Relaxed point defects in Sb3InAl2 (P-4m2)

Each is one defect in a periodic cell, named by the atoms that it adds and removes. Nearby atoms may have rearranged, and its site needn't be the most stable one. Unless it was free, the lattice is the bulk crystal's, which may come from another functional.

One interstitial H atom (Al20HIn10Sb30, charge +1), loosely relaxed in r2SCAN+rVV10:
61
Lattice="-4.4345 -8.8691 0 -8.8691 4.4345 0 4.4345 0 -18.8589" pbc="T T T"
Sb 4.394 0.016 -18.854
Sb -4.506 -4.413 -18.834
Sb 0.247 -4.413 -18.653
In -4.422 -6.654 -17.159
In -4.429 -2.167 -17.172
In -4.429 2.241 -17.154
In 0.025 -6.722 -17.069
In 0.03 -2.111 -17.057
Sb -2.208 2.237 -15.461
Sb -2.224 -6.626 -15.44
Sb -6.608 -2.215 -15.418
Sb -2.233 -2.195 -15.447
Sb 2.26 -2.174 -15.408
Al -2.221 -4.409 -13.95
Al -2.221 0.027 -13.96
Al -6.638 -4.433 -13.941
Al -6.651 0.021 -13.947
Al 2.227 0.039 -13.925
Sb -0.003 -4.413 -12.452
Sb -0.007 0.021 -12.452
Sb -8.855 -4.406 -12.439
Sb -4.429 -4.421 -12.437
Sb -4.433 0.026 -12.448
Al -4.436 -6.638 -10.937
Al -8.869 -2.19 -10.938
Al -4.44 -2.194 -10.946
Al -0.007 -2.194 -10.947
Al -4.436 2.241 -10.942
Sb -6.655 -6.628 -9.437
Sb -2.219 -6.633 -9.434
Sb -6.656 -2.193 -9.436
Sb -2.226 -2.194 -9.444
Sb -6.658 2.244 -9.445
Al -11.092 -4.415 -7.935
Al -6.669 -4.413 -7.938
Al -2.235 -4.409 -7.945
Al -6.67 0.028 -7.947
Al -2.227 0.022 -7.943
Sb -8.878 -4.421 -6.418
Sb -4.451 -4.411 -6.431
Sb -8.89 0.038 -6.438
Sb -4.453 0.022 -6.446
Sb -0.011 0.018 -6.433
Al -8.889 -2.18 -4.953
Al -4.432 -6.631 -4.948
Al -4.435 -2.191 -4.949
Al -0.004 -2.19 -4.922
Al -4.456 2.219 -4.929
Sb -6.66 -2.107 -3.461
Sb -6.652 -6.709 -3.449
Sb -11.098 -2.232 -3.443
Sb -2.234 -2.153 -3.441
Sb -6.663 2.235 -3.413
In -7.039 -4.404 -1.99
In -2.234 -4.411 -1.828
In -11.148 -4.423 -1.704
In -6.725 0.05 -1.671
In -2.27 0.003 -1.66
H -5.779 -4.386 -0.442
Sb -8.958 0.038 -0.01
Sb -4.494 0.011 0.002

One interstitial H atom (Al20HIn10Sb30, charge -1), loosely relaxed in r2SCAN+rVV10:
61
Lattice="-4.4345 -8.8691 0 -8.8691 4.4345 0 4.4345 0 -18.8589" pbc="T T T"
Sb 4.388 -0.024 -18.851
Sb 0.001 -0.043 -18.85
In -4.435 -6.67 -17.191
In -0.053 -6.639 -17.204
In -4.458 -2.178 -17.226
In 0.069 -2.23 -17.083
In -4.546 2.224 -17.093
Sb -2.241 -6.683 -15.454
Sb -6.682 -2.3 -15.541
Sb -2.261 -2.216 -15.505
Sb -2.229 2.163 -15.512
Sb 2.2 -2.457 -15.292
Al -6.697 -4.495 -14.024
Al -2.357 -4.423 -14.009
Al 2.169 -0.096 -14.02
Al -2.245 -0.019 -13.981
Al -6.766 -0.47 -13.611
Sb -8.907 -4.465 -12.523
Sb -4.518 -4.403 -12.451
Sb -0.208 -4.254 -12.47
H -7.015 -1.876 -12.473
Sb -0.024 0.057 -12.47
Sb -4.416 0.003 -12.414
Al -8.405 -2.121 -11.336
Al -4.355 -6.612 -10.926
Al -4.39 -2.201 -10.905
Al -0.015 -2.118 -10.922
Al -4.419 2.243 -10.944
Sb -2.019 -6.65 -9.6
Sb -6.622 -6.637 -9.443
Sb -6.589 -2.195 -9.38
Sb -2.19 -2.211 -9.382
Sb -6.645 2.241 -9.438
Al -2.201 -4.512 -7.992
Al -11.089 -4.351 -7.997
Al -6.661 -4.435 -7.916
Al -6.663 0.033 -7.911
Al -2.229 0.025 -7.913
Sb -8.894 -4.424 -6.424
Sb -4.417 -4.449 -6.441
Sb -8.888 0 -6.414
Sb -4.447 0.025 -6.399
Sb 0.015 0.016 -6.434
Al -4.437 -6.649 -4.909
Al -8.875 -2.215 -4.904
Al -4.436 -2.223 -4.932
Al -0.002 -2.208 -4.922
Al -4.448 2.242 -4.896
Sb -6.657 -6.643 -3.412
Sb -11.096 -2.226 -3.4
Sb -6.652 -2.216 -3.421
Sb -2.225 -2.214 -3.433
Sb -6.665 2.216 -3.401
In -11.123 -4.443 -1.68
In -6.666 -4.425 -1.704
In -2.243 -4.43 -1.711
In -6.656 -0.008 -1.689
In -2.239 -0.005 -1.715
Sb -8.884 -4.437 -0.013
Sb -4.456 -4.4 -0.003
Sb -8.895 0.056 -0.024

One interstitial H atom (Al20HIn10Sb30, atomic moments summing to 0.4 μB), loosely relaxed in r2SCAN+rVV10:
61
Lattice="-4.4345 -8.8691 0 -8.8691 4.4345 0 4.4345 0 -18.8589" pbc="T T T"
Sb -4.488 -4.396 -18.854
Sb 0.613 -4.414 -18.429
In -4.472 -6.622 -17.177
In -4.497 -2.167 -17.184
In -4.472 2.245 -17.175
In -0.001 -6.733 -17.058
In -0.004 -2.091 -17.064
Sb -2.28 -2.192 -15.464
Sb -2.248 2.237 -15.464
Sb -2.268 -6.629 -15.445
Sb -6.641 -2.239 -15.388
Sb 2.231 -2.149 -15.399
Al -2.233 -4.407 -13.967
Al -6.667 0.027 -13.965
Al -2.244 0.024 -13.972
Al -6.637 -4.45 -13.921
Al 2.221 0.05 -13.915
Sb -0.017 -4.41 -12.459
Sb -4.454 0.027 -12.453
Sb -0.028 0.021 -12.455
Sb -8.865 -4.403 -12.426
Sb -4.428 -4.431 -12.426
Al -0.03 -2.194 -10.951
Al -4.451 -6.646 -10.931
Al -8.884 -2.184 -10.938
Al -4.461 -2.193 -10.95
Al -4.46 2.238 -10.94
Sb -6.676 -6.632 -9.435
Sb -2.234 -6.635 -9.431
Sb -6.674 -2.191 -9.435
Sb -2.248 -2.191 -9.445
Sb -6.683 2.241 -9.442
Al -11.109 -4.416 -7.93
Al -6.683 -4.413 -7.936
Al -2.256 -4.406 -7.942
Al -6.694 0.025 -7.939
Al -2.249 0.02 -7.932
Sb -8.895 -4.417 -6.424
Sb -4.468 -4.416 -6.428
Sb -8.915 0.037 -6.435
Sb -4.48 0.014 -6.441
Sb -0.028 0.02 -6.428
Al -4.48 -6.634 -4.929
Al -8.921 -2.184 -4.945
Al -4.487 -2.195 -4.933
Al -0.034 -2.19 -4.916
Al -4.491 2.224 -4.938
Sb -6.714 -6.67 -3.471
Sb -6.71 -2.15 -3.464
Sb -11.131 -2.223 -3.44
Sb -2.265 -2.171 -3.442
Sb -6.687 2.242 -3.419
In -6.846 -4.412 -1.858
In -2.146 -4.413 -1.796
In -11.12 -4.417 -1.701
In -6.645 0.028 -1.708
In -2.242 0.026 -1.71
H -5.414 -4.441 -0.701
Sb -4.468 -8.841 -0.015
Sb -8.849 0.039 -0.024
Sb -4.441 0.028 -0.008
